Relaxed structures: R-3m Ti8C5(0001) on P63/mmc Cr2AlC(0001)

3 cells of Ti8C5(0001) on 13 of Cr2AlC(0001), with [1-100] along [7-5-20]; the film is strained by −3.9% and −3.9% in the plane and +2.1% along its normal. The learned potential PET-MAD placed the film on the substrate, for up to three pairs of terminations. DFT then relaxed up to 6 Å on each side of the interface, with the rest of the substrate held and the rest of the film rigid, and the same atoms of each slab alone.

The interface (26 Al, 71 C, 52 Cr and 72 Ti atoms), relaxed in r2SCAN+rVV10:
221
Lattice="-2.8242 9.7834 0 -7.0606 -7.3376 0 0 0 40.32" pbc="T T F"
Al -7.065 -5.701 7.351
Al -5.653 -3.255 7.351
Al -7.065 -0.809 7.351
Al -4.241 -0.809 7.351
Al -1.417 -0.809 7.351
Al -8.477 1.637 7.351
Al -5.653 1.637 7.351
Al -2.829 1.637 7.351
Al -7.065 4.082 7.351
Al -4.241 4.082 7.351
Al -1.417 4.082 7.351
Al -5.653 6.528 7.351
Al -2.829 6.528 7.351
Cr -7.061 -4.073 9.527
Cr -4.237 -4.074 9.527
Cr -8.473 -1.628 9.527
Cr -5.649 -1.628 9.527
Cr -2.824 -1.628 9.527
Cr -7.061 0.818 9.527
Cr -4.237 0.818 9.527
Cr -1.412 0.818 9.527
Cr -8.473 3.264 9.527
Cr -5.649 3.264 9.527
Cr -2.824 3.264 9.527
Cr -4.237 5.71 9.527
Cr -2.824 8.156 9.527
C -7.061 -7.334 10.584
C -5.649 -4.888 10.584
C -7.061 -2.442 10.584
C -4.236 -2.442 10.584
C -8.473 0.004 10.584
C -5.649 0.004 10.584
C -2.824 0.004 10.584
C -7.061 2.45 10.584
C -4.236 2.45 10.584
C -1.412 2.45 10.584
C -5.649 4.895 10.584
C -2.824 4.895 10.584
C -4.236 7.341 10.584
Cr -7.06 -5.704 11.666
Cr -5.647 -3.258 11.666
Cr -7.06 -0.813 11.666
Cr -4.235 -0.813 11.666
Cr -1.411 -0.813 11.666
Cr -8.472 1.633 11.666
Cr -5.647 1.633 11.666
Cr -2.823 1.633 11.666
Cr -7.06 4.079 11.666
Cr -4.235 4.079 11.666
Cr -1.411 4.079 11.666
Cr -5.647 6.525 11.666
Cr -2.823 6.525 11.666
Al -7.069 -4.071 13.74
Al -4.231 -4.081 13.745
Al -8.497 -1.626 13.743
Al -5.637 -1.641 13.737
Al -2.809 -1.635 13.744
Al -7.056 0.842 13.742
Al -1.422 0.801 13.748
Al -2.829 3.242 13.742
Al -8.473 3.258 13.737
Al -5.643 3.253 13.748
Al -4.238 0.802 13.755
Al -4.229 5.704 13.75
Al -2.816 8.157 13.76
Cr -7.069 -5.714 15.797
Cr -5.653 -3.287 15.823
Cr -4.224 -0.86 15.842
Cr -7.061 -0.8 15.76
Cr -7.069 4.044 15.827
Cr -4.214 4.05 15.839
Cr -1.456 4.094 15.83
Cr -5.629 6.538 15.835
Cr -1.409 -0.823 15.877
Cr -5.627 1.633 15.858
Cr -2.825 1.598 15.863
Cr -8.437 1.662 15.878
Cr -2.856 6.542 15.865
C -7.093 -2.442 16.806
C -5.646 4.88 16.785
C -7.053 -7.324 16.898
C -5.646 -4.892 16.871
C -4.237 -2.479 16.929
C -8.484 0.038 16.877
C -5.601 -0.017 16.863
C -2.817 -0.049 16.939
C -1.456 2.451 16.867
C -2.842 4.903 16.948
C -7.031 2.441 16.968
C -4.21 2.408 16.963
C -4.232 7.358 16.988
Cr -7.125 -4.134 17.922
Cr -5.761 -1.655 17.899
Cr -8.415 -1.547 17.922
Cr -6.991 0.712 17.945
Cr -4.173 -4.127 17.968
Cr -2.859 -1.676 18.028
Cr -4.165 0.734 17.997
Cr -1.343 0.862 18.006
Cr -8.531 3.344 18.012
Cr -5.625 3.303 17.981
Cr -2.851 3.281 18.006
Cr -4.309 5.669 18
Cr -2.805 8.212 18.006
C -7.112 -5.566 19.155
C -7.036 -0.874 19.173
C -5.639 4.829 19.223
Ti -6.062 -4.224 20.444
Ti -8.146 -2.185 20.436
Ti -5.361 -1.241 20.427
Ti -2.565 -0.505 20.412
Ti -4.694 1.579 20.405
Ti -1.802 2.344 20.406
Ti -3.992 4.346 20.44
Ti -3.292 7.198 20.416
Ti -7.574 0.687 20.466
Ti -9.624 2.699 20.505
Ti -6.807 3.611 20.47
Ti -6.042 6.428 20.453
C -6.52 -2.535 21.626
C -0.938 -0.953 21.646
C -8.684 -0.551 21.638
C -5.872 0.328 21.636
C -3.034 1.137 21.589
C -7.263 -5.426 21.734
C -4.419 -4.579 21.679
C -3.718 -1.707 21.668
C -7.984 2.342 21.699
C -5.159 3.169 21.667
C -2.31 3.953 21.663
C -4.437 5.991 21.673
Ti -4.922 -2.969 22.846
Ti -7.023 -0.92 22.822
Ti -4.215 -0.051 22.841
Ti -1.414 0.693 22.8
Ti -3.508 2.715 22.846
Ti -5.612 4.79 22.849
Ti -5.618 -5.776 22.889
Ti -7.688 -3.777 22.852
Ti -9.182 1.073 22.873
Ti -6.297 1.928 22.857
Ti -2.797 5.612 22.85
Ti -4.88 7.629 22.867
C -6.08 -4.167 24.172
C -4.675 1.528 24.165
C -3.262 7.218 24.171
Ti -7.246 -5.382 25.486
Ti -4.468 -4.594 25.486
Ti -6.538 -2.577 25.487
Ti -3.73 -1.738 25.522
Ti -8.704 -0.518 25.486
Ti -5.834 0.325 25.486
Ti -3.056 1.113 25.486
Ti -7.966 2.339 25.522
Ti -5.126 3.13 25.487
Ti -2.317 3.97 25.522
Ti -4.421 6.032 25.486
Ti -3.714 8.837 25.487
C -5.612 -5.815 26.705
C -7.731 -3.777 26.704
C -4.907 -2.961 26.702
C -2.082 -2.147 26.704
C -7.025 -0.922 26.703
C -4.2 -0.108 26.705
C -1.377 0.709 26.703
C -9.143 1.116 26.702
C -6.318 1.93 26.704
C -3.495 2.746 26.702
C -5.613 4.785 26.703
C -2.788 5.599 26.705
Ti -6.084 -4.184 27.884
Ti -3.278 -3.343 27.919
Ti -8.215 -2.174 27.92
Ti -5.348 -1.329 27.919
Ti -2.566 -0.543 27.92
Ti -7.515 0.733 27.919
Ti -4.672 1.523 27.884
Ti -1.866 2.364 27.919
Ti -9.584 2.747 27.919
Ti -6.803 3.533 27.92
Ti -3.936 4.378 27.919
Ti -3.259 7.23 27.884
C -3.729 -1.739 29.215
C -7.965 2.338 29.215
C -2.316 3.968 29.215
Ti -7.768 -3.767 30.52
Ti -4.882 -2.929 30.522
Ti -2.12 -2.136 30.52
Ti -4.189 -0.139 30.521
Ti -9.119 1.148 30.522
Ti -6.356 1.94 30.52
Ti -3.47 2.778 30.522
Ti -8.425 3.937 30.521
Ti -2.777 5.568 30.521
Ti -7.025 -0.918 30.576
Ti -1.376 0.712 30.576
Ti -5.613 4.789 30.576
C -6.082 -4.18 31.742
C -4.669 1.527 31.742
C -3.257 7.234 31.742
C -6.787 -7.032 31.76
C -3.257 -3.366 31.761
C -8.198 -2.142 31.758
C -5.375 -1.325 31.76
C -2.55 -0.512 31.758
C -7.493 0.711 31.761
C -1.845 2.341 31.761
C -6.786 3.565 31.758
C -3.963 4.382 31.76
Ti -7.249 -5.394 32.911
Ti -4.443 -4.585 32.91
Ti -6.548 -2.559 32.911
Ti -3.726 -1.734 32.941
Ti -0.899 -0.929 32.911
Ti -8.68 -0.509 32.91
Ti -5.837 0.313 32.911
Ti -3.031 1.122 32.91
Ti -7.963 2.342 32.941
Ti -5.136 3.148 32.911
Ti -2.314 3.973 32.941
Ti -4.425 6.02 32.911

The strained slab of R-3m Ti8C5(0001) alone (45 C and 72 Ti atoms), relaxed in r2SCAN+rVV10:
117
Lattice="-2.8242 9.7834 0 -7.0606 -7.3376 0 0 0 26.88" pbc="T T F"
C -6.992 -0.934 6.625
C -1.344 0.697 6.625
C -5.58 4.773 6.625
Ti -6.804 -7.037 7.761
Ti -6.049 -4.195 7.76
Ti -8.135 -2.121 7.761
Ti -5.392 -1.33 7.761
Ti -2.486 -0.49 7.761
Ti -7.449 0.649 7.761
Ti -4.637 1.512 7.76
Ti -1.801 2.28 7.761
Ti -6.723 3.586 7.761
Ti -3.98 4.377 7.761
Ti -6.037 6.356 7.761
Ti -3.225 7.219 7.76
C -7.223 -5.413 8.973
C -6.519 -2.57 8.974
C -3.696 -1.749 8.968
C -8.644 -0.525 8.973
C -5.811 0.294 8.973
C -2.996 1.105 8.974
C -7.932 2.327 8.968
C -5.106 3.137 8.974
C -2.284 3.958 8.968
C -7.232 5.182 8.974
C -4.398 6.001 8.973
C -3.694 8.844 8.974
Ti -5.586 -5.804 10.179
Ti -7.673 -3.792 10.18
Ti -4.887 -2.989 10.179
Ti -6.992 -0.934 10.191
Ti -4.174 -0.097 10.179
Ti -1.343 0.697 10.191
Ti -9.123 1.087 10.179
Ti -6.261 1.915 10.18
Ti -3.475 2.718 10.179
Ti -5.58 4.774 10.191
Ti -2.761 5.61 10.179
Ti -4.848 7.622 10.18
C -6.05 -4.195 11.497
C -4.638 1.512 11.497
C -3.226 7.219 11.497
Ti -7.209 -5.394 12.81
Ti -6.502 -2.589 12.811
Ti -3.693 -1.75 12.846
Ti -8.667 -0.53 12.81
Ti -5.797 0.313 12.81
Ti -3.019 1.101 12.81
Ti -7.929 2.327 12.846
Ti -5.09 3.118 12.811
Ti -2.281 3.958 12.846
Ti -7.255 5.177 12.81
Ti -4.385 6.02 12.81
Ti -3.677 8.825 12.811
C -7.694 -3.789 14.028
C -4.87 -2.973 14.026
C -6.988 -0.934 14.027
C -4.163 -0.12 14.028
C -1.34 0.697 14.027
C -9.106 1.104 14.026
C -6.282 1.918 14.028
C -3.458 2.734 14.026
C -8.399 3.957 14.028
C -5.576 4.773 14.027
C -2.751 5.587 14.028
C -4.869 7.625 14.028
Ti -6.047 -4.196 15.208
Ti -3.241 -3.355 15.242
Ti -8.178 -2.186 15.244
Ti -5.311 -1.341 15.242
Ti -2.529 -0.555 15.244
Ti -7.478 0.721 15.242
Ti -4.635 1.511 15.208
Ti -1.829 2.352 15.242
Ti -9.547 2.735 15.242
Ti -6.766 3.521 15.244
Ti -3.899 4.366 15.242
Ti -3.223 7.218 15.208
C -3.692 -1.751 16.539
C -7.928 2.326 16.539
C -2.28 3.956 16.539
Ti -7.731 -3.779 17.844
Ti -4.845 -2.941 17.846
Ti -2.083 -2.148 17.844
Ti -4.152 -0.151 17.845
Ti -9.082 1.136 17.846
Ti -6.319 1.928 17.844
Ti -3.433 2.766 17.846
Ti -8.388 3.925 17.845
Ti -2.74 5.556 17.845
Ti -6.988 -0.93 17.9
Ti -1.339 0.7 17.9
Ti -5.576 4.777 17.9
C -6.045 -4.192 19.066
C -8.161 -2.154 19.082
C -5.338 -1.337 19.084
C -2.513 -0.524 19.082
C -7.456 0.699 19.084
C -4.632 1.515 19.066
C -1.808 2.329 19.084
C -9.574 2.739 19.084
C -6.749 3.553 19.082
C -3.926 4.37 19.084
C -6.044 6.406 19.084
C -3.22 7.222 19.066
Ti -7.212 -5.406 20.235
Ti -6.511 -2.571 20.234
Ti -8.643 -0.521 20.233
Ti -5.8 0.301 20.235
Ti -2.994 1.11 20.233
Ti -5.099 3.136 20.234
Ti -7.231 5.186 20.233
Ti -4.388 6.008 20.235
Ti -3.687 8.843 20.234
Ti -3.689 -1.746 20.265
Ti -7.926 2.33 20.265
Ti -2.277 3.961 20.265

The interface (26 Al, 71 C, 52 Cr and 72 Ti atoms), relaxed in r2SCAN+rVV10:
221
Lattice="-2.8242 9.7834 0 -7.0606 -7.3376 0 0 0 40.32" pbc="T T F"
Al -7.065 -5.701 6.822
Al -5.653 -3.255 6.822
Al -7.065 -0.809 6.822
Al -4.241 -0.809 6.822
Al -1.417 -0.809 6.822
Al -8.477 1.637 6.822
Al -5.653 1.637 6.822
Al -2.829 1.637 6.822
Al -7.065 4.082 6.822
Al -4.241 4.082 6.822
Al -1.417 4.082 6.822
Al -5.653 6.528 6.822
Al -2.829 6.528 6.822
Cr -7.061 -4.073 8.998
Cr -4.237 -4.074 8.998
Cr -8.473 -1.628 8.998
Cr -5.649 -1.628 8.998
Cr -2.824 -1.628 8.998
Cr -7.061 0.818 8.998
Cr -4.237 0.818 8.998
Cr -1.412 0.818 8.998
Cr -8.473 3.264 8.998
Cr -5.649 3.264 8.998
Cr -2.824 3.264 8.998
Cr -4.237 5.71 8.998
Cr -2.824 8.156 8.998
C -7.061 -7.334 10.056
C -5.649 -4.888 10.056
C -7.061 -2.442 10.056
C -4.236 -2.442 10.056
C -8.473 0.004 10.056
C -5.649 0.004 10.056
C -2.824 0.004 10.056
C -7.061 2.45 10.056
C -4.236 2.45 10.056
C -1.412 2.45 10.056
C -5.649 4.895 10.056
C -2.824 4.895 10.056
C -4.236 7.341 10.056
Cr -7.06 -5.704 11.137
Cr -5.647 -3.258 11.137
Cr -7.06 -0.813 11.137
Cr -4.235 -0.813 11.137
Cr -1.411 -0.813 11.137
Cr -8.472 1.633 11.137
Cr -5.647 1.633 11.137
Cr -2.823 1.633 11.137
Cr -7.06 4.079 11.137
Cr -4.235 4.079 11.137
Cr -1.411 4.079 11.137
Cr -5.647 6.525 11.137
Cr -2.823 6.525 11.137
Al -7.068 -4.07 13.22
Al -4.247 -4.076 13.215
Al -8.464 -1.632 13.216
Al -5.641 -1.622 13.217
Al -2.818 -1.64 13.216
Al -7.052 0.826 13.211
Al -4.226 0.823 13.219
Al -1.416 0.809 13.217
Al -8.483 3.261 13.211
Al -5.649 3.27 13.214
Al -2.822 3.262 13.231
Al -4.235 5.697 13.22
Al -2.818 8.141 13.213
Cr -7.078 -5.698 15.297
Cr -5.666 -3.228 15.298
Cr -7.048 -0.797 15.296
Cr -4.2 -0.812 15.296
Cr -1.4 -0.838 15.298
Cr -8.47 1.629 15.288
Cr -2.8 1.629 15.322
Cr -5.625 1.65 15.296
Cr -7.081 4.081 15.295
Cr -4.243 4.06 15.323
Cr -1.416 4.091 15.323
Cr -5.665 6.489 15.294
Cr -2.816 6.492 15.298
C -5.61 0.051 16.346
C -4.214 7.282 16.348
C -5.701 -4.879 16.352
C -7.045 -2.383 16.395
C -4.236 -2.439 16.383
C -8.45 0.009 16.36
C -2.772 -0.037 16.396
C -4.223 2.441 16.401
C -7.077 2.46 16.351
C -1.404 2.454 16.402
C -5.706 4.873 16.392
C -2.83 4.888 16.404
C -2.818 9.759 16.357
Cr -4.338 -4.081 17.407
Cr -7.088 -3.998 17.439
Cr -2.754 -1.718 17.408
Cr -5.606 -1.516 17.412
Cr -4.146 0.809 17.436
Cr -7.028 0.856 17.412
Cr -8.507 3.273 17.412
Cr -4.288 5.635 17.435
Cr -2.806 8.106 17.414
Cr -8.482 -1.586 17.458
Cr -1.35 0.804 17.455
Cr -5.677 3.226 17.453
Cr -2.816 3.262 17.461
Ti -6.556 -4.99 19.735
Ti -5.9 -2.171 19.75
Ti -7.973 -0.059 19.741
Ti -5.236 0.797 19.737
Ti -2.362 1.627 19.714
Ti -7.245 2.808 19.743
Ti -4.412 3.659 19.695
Ti -1.613 4.407 19.715
Ti -3.695 6.548 19.734
Ti -3.056 9.371 19.73
Ti -3.09 -1.179 19.766
Ti -6.451 5.693 19.762
C -5.353 -3.75 20.935
C -4.726 -0.853 20.935
C -3.996 2.007 20.937
C -6.07 4.049 20.948
C -3.248 4.88 20.936
C -7.522 -1.692 20.95
C -1.884 -0.005 20.953
C -6.816 1.182 20.997
C -1.149 2.798 20.954
C -8.895 3.224 20.971
C -5.366 6.943 20.952
C -2.557 7.726 20.967
Ti -3.536 0.381 22.107
Ti -2.83 3.237 22.144
Ti -7.717 4.447 22.118
Ti -2.082 6.079 22.116
Ti -7.001 -3.296 22.158
Ti -4.241 -2.471 22.155
Ti -6.336 -0.488 22.166
Ti -0.673 1.162 22.165
Ti -8.481 1.607 22.164
Ti -5.599 2.442 22.16
Ti -4.886 5.251 22.151
Ti -4.19 8.163 22.163
C -5.854 -2.081 23.465
C -4.436 3.641 23.461
C -3.033 9.345 23.473
Ti -5.379 -3.674 24.788
Ti -7.474 -1.683 24.789
Ti -4.698 -0.868 24.788
Ti -1.825 -0.052 24.789
Ti -6.793 1.185 24.824
Ti -3.967 2.033 24.788
Ti -1.144 2.816 24.824
Ti -8.934 3.208 24.788
Ti -6.062 4.024 24.789
Ti -3.286 4.839 24.788
Ti -5.381 6.892 24.824
Ti -2.554 7.74 24.788
C -7.028 -3.299 26.004
C -4.203 -2.484 26.006
C -6.321 -0.445 26.006
C -3.498 0.37 26.004
C -0.672 1.185 26.006
C -8.44 1.592 26.006
C -5.616 2.408 26.004
C -2.791 3.223 26.006
C -7.735 4.447 26.004
C -4.909 5.262 26.006
C -2.086 6.077 26.004
C -4.204 8.116 26.004
Ti -6.583 -4.911 27.22
Ti -5.851 -2.075 27.186
Ti -3.027 -1.29 27.22
Ti -7.941 -0.023 27.221
Ti -5.171 0.796 27.22
Ti -2.293 1.607 27.221
Ti -7.263 2.786 27.22
Ti -4.439 3.632 27.186
Ti -1.615 4.417 27.22
Ti -6.529 5.684 27.221
Ti -3.759 6.503 27.22
Ti -3.027 9.338 27.186
C -6.791 1.184 28.525
C -1.143 2.815 28.525
C -5.379 6.891 28.525
Ti -7.051 -3.318 29.826
Ti -4.179 -2.492 29.826
Ti -6.329 -0.415 29.827
Ti -3.501 0.371 29.833
Ti -0.681 1.216 29.827
Ti -8.415 1.584 29.826
Ti -5.639 2.389 29.826
Ti -2.767 3.215 29.826
Ti -7.738 4.447 29.833
Ti -4.917 5.292 29.827
Ti -2.089 6.078 29.833
Ti -4.227 8.096 29.826
C -6.573 -4.926 31.047
C -3.027 -1.276 31.043
C -7.962 -0.03 31.043
C -5.161 0.781 31.047
C -2.313 1.601 31.043
C -7.263 2.801 31.043
C -1.615 4.431 31.043
C -6.55 5.677 31.043
C -3.749 6.488 31.047
C -5.853 -2.077 31.067
C -4.441 3.63 31.067
C -3.029 9.337 31.067
Ti -5.366 -3.767 32.24
Ti -7.56 -1.655 32.238
Ti -4.634 -0.809 32.241
Ti -1.912 -0.024 32.238
Ti -6.798 1.186 32.228
Ti -3.953 1.94 32.24
Ti -1.149 2.816 32.228
Ti -8.87 3.267 32.241
Ti -6.148 4.052 32.238
Ti -3.221 4.897 32.241
Ti -5.386 6.893 32.228
Ti -2.541 7.647 32.24
C -3.496 0.366 33.417
C -7.732 4.443 33.417
C -2.083 6.073 33.417

The strained slab of R-3m Ti8C5(0001) alone (45 C and 72 Ti atoms), relaxed in r2SCAN+rVV10:
117
Lattice="-2.8242 9.7834 0 -7.0606 -7.3376 0 0 0 26.88" pbc="T T F"
Ti -6.539 -4.939 6.645
Ti -5.82 -2.089 6.624
Ti -2.992 -1.286 6.643
Ti -7.929 -0.041 6.643
Ti -5.127 0.767 6.645
Ti -2.281 1.59 6.643
Ti -7.228 2.79 6.643
Ti -4.408 3.618 6.624
Ti -1.579 4.421 6.643
Ti -6.517 5.666 6.643
Ti -3.715 6.474 6.645
Ti -2.996 9.325 6.624
C -5.349 -3.724 7.786
C -7.472 -1.681 7.786
C -4.641 -0.862 7.786
C -1.824 -0.05 7.786
C -6.762 1.172 7.813
C -3.937 1.983 7.786
C -1.113 2.803 7.813
C -8.877 3.215 7.786
C -6.06 4.027 7.786
C -3.228 4.845 7.786
C -5.35 6.879 7.813
C -2.525 7.69 7.786
Ti -6.976 -3.292 9.023
Ti -4.202 -2.488 9.023
Ti -6.283 -0.488 9.022
Ti -3.465 0.357 8.982
Ti -0.635 1.142 9.022
Ti -8.438 1.588 9.023
Ti -5.564 2.415 9.023
Ti -2.789 3.219 9.023
Ti -7.701 4.433 8.982
Ti -4.871 5.219 9.022
Ti -2.053 6.064 8.982
Ti -4.151 8.122 9.023
C -5.819 -2.089 10.329
C -4.407 3.618 10.329
C -2.995 9.325 10.329
Ti -5.346 -3.689 11.637
Ti -7.442 -1.698 11.638
Ti -4.666 -0.883 11.637
Ti -1.793 -0.067 11.638
Ti -3.934 2.018 11.637
Ti -8.902 3.193 11.637
Ti -6.029 4.009 11.638
Ti -3.254 4.824 11.637
Ti -2.522 7.725 11.637
Ti -6.76 1.17 11.673
Ti -1.112 2.801 11.673
Ti -5.348 6.877 11.673
C -6.996 -3.313 12.853
C -4.171 -2.499 12.855
C -6.288 -0.46 12.855
C -3.466 0.356 12.853
C -0.64 1.17 12.855
C -8.407 1.578 12.855
C -5.583 2.394 12.853
C -2.759 3.208 12.855
C -7.702 4.432 12.853
C -4.876 5.247 12.855
C -2.054 6.063 12.853
C -4.171 8.101 12.853
Ti -5.819 -2.09 14.035
Ti -4.407 3.617 14.035
Ti -2.995 9.324 14.035
Ti -6.551 -4.926 14.069
Ti -2.995 -1.305 14.069
Ti -7.909 -0.038 14.071
Ti -5.139 0.781 14.069
Ti -2.26 1.592 14.071
Ti -7.231 2.772 14.069
Ti -1.583 4.402 14.069
Ti -6.497 5.669 14.071
Ti -3.726 6.488 14.069
C -6.759 1.169 15.374
C -1.11 2.8 15.374
C -5.347 6.876 15.374
Ti -7.019 -3.333 16.675
Ti -4.147 -2.507 16.675
Ti -6.297 -0.43 16.676
Ti -3.469 0.356 16.682
Ti -0.649 1.201 16.676
Ti -8.383 1.569 16.675
Ti -5.607 2.374 16.675
Ti -2.735 3.2 16.675
Ti -7.705 4.432 16.682
Ti -4.885 5.277 16.676
Ti -2.057 6.063 16.682
Ti -4.195 8.081 16.675
C -6.541 -4.941 17.896
C -5.821 -2.092 17.916
C -2.994 -1.29 17.892
C -7.929 -0.044 17.892
C -5.129 0.766 17.896
C -2.281 1.586 17.892
C -7.231 2.786 17.892
C -4.409 3.615 17.916
C -1.582 4.417 17.892
C -6.517 5.663 17.892
C -3.717 6.473 17.896
C -2.996 9.322 17.916
Ti -5.333 -3.782 19.089
Ti -7.528 -1.669 19.087
Ti -4.601 -0.824 19.09
Ti -1.88 -0.039 19.087
Ti -6.765 1.171 19.077
Ti -3.921 1.925 19.089
Ti -1.117 2.801 19.077
Ti -8.838 3.252 19.09
Ti -6.116 4.037 19.087
Ti -3.189 4.883 19.09
Ti -5.353 6.878 19.077
Ti -2.509 7.632 19.089
C -3.463 0.352 20.266
C -7.699 4.428 20.266
C -2.051 6.059 20.266

The interface (26 Al, 71 C, 52 Cr and 72 Ti atoms), relaxed in r2SCAN+rVV10:
221
Lattice="-2.8242 9.7834 0 -7.0606 -7.3376 0 0 0 40.32" pbc="T T F"
Cr -7.058 -5.707 6.861
Cr -5.646 -3.261 6.861
Cr -7.058 -0.815 6.861
Cr -4.234 -0.815 6.861
Cr -1.41 -0.815 6.861
Cr -8.47 1.631 6.861
Cr -5.646 1.631 6.861
Cr -2.822 1.631 6.861
Cr -7.058 4.077 6.861
Cr -4.234 4.077 6.861
Cr -1.41 4.077 6.861
Cr -5.646 6.523 6.861
Cr -2.822 6.523 6.861
C -7.059 -7.336 7.872
C -5.647 -4.89 7.872
C -7.059 -2.445 7.872
C -4.235 -2.445 7.872
C -8.471 0.001 7.872
C -5.647 0.001 7.872
C -2.823 0.001 7.872
C -7.059 2.447 7.872
C -4.235 2.447 7.872
C -1.411 2.447 7.872
C -5.647 4.893 7.872
C -2.823 4.893 7.872
C -4.235 7.339 7.872
Cr -7.057 -4.075 8.966
Cr -4.232 -4.075 8.966
Cr -8.469 -1.629 8.966
Cr -5.645 -1.629 8.966
Cr -2.82 -1.629 8.966
Cr -7.057 0.816 8.966
Cr -4.232 0.816 8.966
Cr -1.408 0.816 8.966
Cr -8.469 3.262 8.966
Cr -5.645 3.262 8.966
Cr -2.82 3.262 8.966
Cr -4.232 5.708 8.966
Cr -2.82 8.154 8.966
Al -7.061 -5.707 11.066
Al -5.649 -3.261 11.066
Al -7.061 -0.815 11.066
Al -4.236 -0.815 11.066
Al -1.412 -0.815 11.066
Al -8.473 1.631 11.066
Al -5.649 1.631 11.066
Al -2.824 1.631 11.066
Al -7.061 4.076 11.066
Al -4.236 4.076 11.066
Al -1.412 4.076 11.066
Al -5.649 6.522 11.066
Al -2.824 6.522 11.066
Cr -7.047 -4.066 13.129
Cr -4.224 -4.072 13.146
Cr -1.426 0.824 13.127
Cr -8.474 3.245 13.129
Cr -2.836 3.275 13.145
Cr -2.827 8.135 13.147
Cr -8.463 -1.639 13.153
Cr -5.633 -1.621 13.152
Cr -2.821 -1.618 13.152
Cr -7.062 0.799 13.153
Cr -4.25 0.828 13.151
Cr -5.663 3.261 13.154
Cr -4.237 5.708 13.156
C -5.643 -4.894 14.188
C -7.036 -2.451 14.213
C -4.215 -2.43 14.221
C -8.472 -0.027 14.223
C -5.648 0.002 14.229
C -2.831 0.026 14.211
C -0.006 -0.008 14.185
C -7.08 2.429 14.215
C -4.26 2.461 14.22
C -1.415 2.453 14.184
C -5.66 4.892 14.227
C -2.821 4.884 14.225
C -4.232 7.342 14.227
Cr -7.064 -5.71 15.213
Cr -5.609 -3.263 15.263
Cr -7.044 -0.837 15.296
Cr -4.224 -0.786 15.295
Cr -1.414 -0.784 15.263
Cr -8.496 1.595 15.265
Cr -5.676 1.632 15.295
Cr -2.844 1.668 15.261
Cr -7.095 4.058 15.269
Cr -4.257 4.088 15.287
Cr -1.382 4.06 15.263
Cr -5.633 6.531 15.283
Cr -2.823 6.496 15.291
Al -6.827 -4.158 17.271
Al -1.498 1.039 17.278
Al -8.656 3.072 17.29
Al -4.126 -4.234 17.368
Al -5.553 -1.659 17.386
Al -8.351 -1.639 17.386
Al -2.873 -1.544 17.38
Al -7.126 0.752 17.39
Al -4.263 0.928 17.387
Al -5.701 3.19 17.385
Al -2.73 3.454 17.358
Al -4.24 5.726 17.412
Al -3.031 8.133 17.371
Ti -7.594 -4.005 19.814
Ti -4.754 -3.17 19.818
Ti -6.829 -1.14 19.823
Ti -4.003 -0.423 19.817
Ti -1.107 0.386 19.841
Ti -8.857 0.922 19.815
Ti -6.048 1.681 19.805
Ti -3.277 2.424 19.82
Ti -8.174 3.77 19.832
Ti -5.372 4.542 19.822
Ti -2.6 5.341 19.823
Ti -4.672 7.363 19.805
C -5.894 -4.414 20.97
C -8.008 -2.378 20.989
C -5.184 -1.58 21.023
C -2.327 -0.786 20.977
C -7.26 0.472 21.006
C -4.436 1.237 21.001
C -1.633 2.047 20.977
C -9.356 2.511 20.999
C -6.55 3.325 20.988
C -3.742 4.103 20.978
C -5.884 6.164 20.96
C -3.017 6.991 20.961
Ti -7.052 -5.626 22.197
Ti -6.378 -2.822 22.207
Ti -3.479 -2.008 22.199
Ti -8.464 -0.757 22.153
Ti -5.635 0.077 22.216
Ti -2.8 0.835 22.155
Ti -7.697 2.095 22.206
Ti -4.932 2.878 22.204
Ti -2.08 3.699 22.204
Ti -7.049 4.961 22.15
Ti -4.227 5.782 22.199
Ti -3.515 8.578 22.203
C -7.52 -4.03 23.509
C -6.094 1.684 23.514
C -4.685 7.383 23.503
Ti -5.894 -4.438 24.824
Ti -7.964 -2.421 24.826
Ti -2.316 -0.79 24.826
Ti -7.259 0.481 24.824
Ti -4.482 1.269 24.824
Ti -1.611 2.111 24.824
Ti -6.552 3.286 24.826
Ti -5.847 6.188 24.824
Ti -3.07 6.976 24.824
Ti -5.156 -1.581 24.86
Ti -9.392 2.495 24.86
Ti -3.743 4.126 24.86
C -7.038 -5.658 26.043
C -6.333 -2.804 26.04
C -3.508 -1.99 26.043
C -8.451 -0.766 26.041
C -5.626 0.048 26.043
C -2.802 0.865 26.041
C -7.744 2.086 26.043
C -4.92 2.902 26.04
C -2.096 3.717 26.043
C -7.039 4.941 26.041
C -4.214 5.755 26.043
C -3.508 8.61 26.04
Ti -7.51 -4.027 27.222
Ti -6.097 1.679 27.222
Ti -4.685 7.386 27.222
Ti -4.704 -3.187 27.257
Ti -6.774 -1.173 27.257
Ti -3.992 -0.387 27.258
Ti -1.125 0.458 27.257
Ti -8.94 0.889 27.257
Ti -3.292 2.52 27.257
Ti -8.228 3.689 27.258
Ti -5.362 4.534 27.257
Ti -2.58 5.32 27.258
C -5.154 -1.583 28.561
C -9.391 2.493 28.561
C -3.742 4.124 28.561
Ti -7.029 -5.682 29.863
Ti -6.314 -2.78 29.863
Ti -3.539 -1.983 29.863
Ti -8.451 -0.763 29.869
Ti -5.617 0.025 29.863
Ti -2.803 0.868 29.869
Ti -7.775 2.094 29.863
Ti -4.902 2.926 29.863
Ti -2.127 3.724 29.863
Ti -7.039 4.944 29.869
Ti -4.204 5.732 29.863
Ti -3.49 8.633 29.863
C -7.508 -4.026 31.104
C -4.689 -3.196 31.084
C -6.788 -1.174 31.08
C -3.987 -0.366 31.08
C -1.14 0.457 31.08
C -8.925 0.88 31.084
C -6.096 1.681 31.104
C -3.276 2.511 31.084
C -8.223 3.71 31.08
C -5.376 4.533 31.08
C -2.575 5.34 31.08
C -4.684 7.388 31.104
Ti -5.8 -4.447 32.277
Ti -7.996 -2.336 32.275
Ti -5.156 -1.576 32.265
Ti -2.347 -0.705 32.275
Ti -7.316 0.414 32.277
Ti -4.388 1.259 32.277
Ti -1.667 2.045 32.277
Ti -9.393 2.5 32.265
Ti -6.584 3.371 32.275
Ti -3.744 4.131 32.265
Ti -5.904 6.121 32.277
Ti -2.976 6.966 32.277
C -8.447 -0.768 33.454
C -2.798 0.862 33.454
C -7.035 4.939 33.454
